Relaxed crystal structures

ScIr3B4 (P63/m), relaxed in r2SCAN:
{"group": "P6_3/m", "cell": {"a": 7.581, "c": 3.457}, "sites": [["Sc", "2c", "1/3", "2/3", 0.25], ["Ir", "6h", 0.3295, 0.2529, 0.25], ["B", "6h", 0.5986, 0.5484, 0.25], ["B", "2b", 0, 0, 0]]}

ScW4B5 (Cmcm), relaxed in r2SCAN:
{"group": "Cmcm", "cell": {"a": 3.194, "b": 8.558, "c": 15.523}, "sites": [["Sc", "4c", 0, 0.1506, 0.25], ["W", "8f", 0, 0.1447, 0.0475], ["W", "8f", 0, 0.1446, 0.8524], ["B", "4c", 0, 0.4411, 0.25], ["B", "8f", 0, 0.4391, 0.0514], ["B", "8f", 0, 0.4414, 0.8508]]}

ScW2Re2B5 (Cmcm), relaxed in r2SCAN:
{"group": "Cmcm", "cell": {"a": 3.168, "b": 8.531, "c": 15.412}, "sites": [["Sc", "4c", 0, 0.1523, 0.25], ["W", "8f", 0, 0.1429, 0.0451], ["Re", "8f", 0, 0.1442, 0.8523], ["B", "4c", 0, 0.4451, 0.25], ["B", "8f", 0, 0.44, 0.0518], ["B", "8f", 0, 0.4401, 0.8511]]}

ScRe5B3 (Fmmm), relaxed in r2SCAN:
{"group": "Fmmm", "cell": {"a": 23.226, "b": 7.841, "c": 4.687}, "sites": [["Sc", "8g", 0.3865, 0, 0], ["Re", "8g", 0.0547, 0, 0], ["Re", "8g", 0.2725, 0, 0], ["Re", "8h", 0, 0.3288, 0], ["Re", "16o", 0.3345, 0.3329, 0], ["B", "8f", 0.25, 0.25, 0.25], ["B", "16l", 0.0827, 0.25, 0.25]]}

ScW3Re2B4 (Pmmm), relaxed in r2SCAN:
{"group": "Pmmm", "cell": {"a": 3.093, "b": 3.229, "c": 11.552}, "sites": [["Sc", "1a", 0, 0, 0], ["B", "2t", 0.5, 0.5, 0.0801], ["B", "2r", 0, 0.5, 0.1621], ["W", "2s", 0.5, 0, 0.2241], ["Re", "2r", 0, 0.5, 0.3691], ["W", "1d", 0.5, 0, 0.5]]}

ScW2Re3B4 (Pmmm), relaxed in r2SCAN:
{"group": "Pmmm", "cell": {"a": 3.076, "b": 3.242, "c": 11.462}, "sites": [["Sc", "1a", 0, 0, 0], ["B", "2t", 0.5, 0.5, 0.0805], ["B", "2r", 0, 0.5, 0.1632], ["W", "2s", 0.5, 0, 0.2266], ["Re", "2r", 0, 0.5, 0.3689], ["Re", "1d", 0.5, 0, 0.5]]}

ScW3ReB5 (Cmcm), relaxed in r2SCAN:
{"group": "Cmcm", "cell": {"a": 3.212, "b": 42.426, "c": 3.088}, "sites": [["Sc", "4c", 0, 0.8317, 0.25], ["W", "4c", 0, 0.0285, 0.25], ["W", "4c", 0, 0.1071, 0.25], ["W", "4c", 0, 0.2297, 0.25], ["Re", "4c", 0, 0.4316, 0.25], ["B", "4c", 0, 0.4881, 0.25], ["B", "4c", 0, 0.3756, 0.25], ["B", "4c", 0, 0.6466, 0.25], ["B", "4c", 0, 0.6902, 0.25], ["B", "4c", 0, 0.2874, 0.25]]}

ScW2Re2B5 (Cmcm), relaxed in r2SCAN:
{"group": "Cmcm", "cell": {"a": 3.205, "b": 42.415, "c": 3.068}, "sites": [["Sc", "4c", 0, 0.8311, 0.25], ["W", "4c", 0, 0.0286, 0.25], ["W", "4c", 0, 0.1074, 0.25], ["Re", "4c", 0, 0.2286, 0.25], ["Re", "4c", 0, 0.4313, 0.25], ["B", "4c", 0, 0.4881, 0.25], ["B", "4c", 0, 0.375, 0.25], ["B", "4c", 0, 0.647, 0.25], ["B", "4c", 0, 0.6911, 0.25], ["B", "4c", 0, 0.2866, 0.25]]}

ScW3OsB5 (Cmcm), relaxed in r2SCAN:
{"group": "Cmcm", "cell": {"a": 3.253, "b": 42.13, "c": 3.065}, "sites": [["Sc", "4c", 0, 0.8321, 0.25], ["W", "4c", 0, 0.028, 0.25], ["W", "4c", 0, 0.1069, 0.25], ["W", "4c", 0, 0.2296, 0.25], ["Os", "4c", 0, 0.4319, 0.25], ["B", "4c", 0, 0.488, 0.25], ["B", "4c", 0, 0.3762, 0.25], ["B", "4c", 0, 0.6461, 0.25], ["B", "4c", 0, 0.6901, 0.25], ["B", "4c", 0, 0.2874, 0.25]]}

ScW3OsB5 (Cmcm), no spin, relaxed in r2SCAN:
{"group": "Cmcm", "cell": {"a": 3.229, "b": 42.335, "c": 3.071}, "sites": [["Sc", "4c", 0, 0.8318, 0.25], ["W", "4c", 0, 0.0279, 0.25], ["W", "4c", 0, 0.1074, 0.25], ["W", "4c", 0, 0.2296, 0.25], ["Os", "4c", 0, 0.4317, 0.25], ["B", "4c", 0, 0.488, 0.25], ["B", "4c", 0, 0.3759, 0.25], ["B", "4c", 0, 0.6464, 0.25], ["B", "4c", 0, 0.6903, 0.25], ["B", "4c", 0, 0.2874, 0.25]]}

ScW3Re2B4 (P42/mmc), relaxed in r2SCAN:
{"group": "P4_2/mmc", "cell": {"a": 3.158, "c": 23.137}, "sites": [["Sc", "2c", 0, 0.5, 0], ["B", "4i", 0, 0.5, 0.4599], ["B", "4h", 0.5, 0.5, 0.0812], ["W", "4g", 0, 0, 0.1123], ["Re", "4h", 0.5, 0.5, 0.1848], ["W", "2e", 0, 0, 0.25]]}

ScW3Re2B4 (Pmmm), relaxed in r2SCAN:
{"group": "Pmmm", "cell": {"a": 3.092, "b": 3.209, "c": 23.223}, "sites": [["Re", "1e", 0, 0.5, 0], ["W", "2s", 0.5, 0, 0.0717], ["B", "2r", 0, 0.5, 0.1033], ["B", "2t", 0.5, 0.5, 0.1436], ["Sc", "2q", 0, 0, 0.1837], ["B", "2t", 0.5, 0.5, 0.2236], ["B", "2r", 0, 0.5, 0.2643], ["W", "2s", 0.5, 0, 0.2954], ["Re", "2r", 0, 0.5, 0.3677], ["W", "2s", 0.5, 0, 0.4333], ["Re", "1g", 0, 0.5, 0.5]]}

ScOs3B4 (P63/m), relaxed in r2SCAN:
{"group": "P6_3/m", "cell": {"a": 7.688, "c": 3.313}, "sites": [["Sc", "2c", "1/3", "2/3", 0.25], ["Os", "6h", 0.3215, 0.2404, 0.25], ["B", "6h", 0.5842, 0.5371, 0.25], ["B", "2b", 0, 0, 0]]}
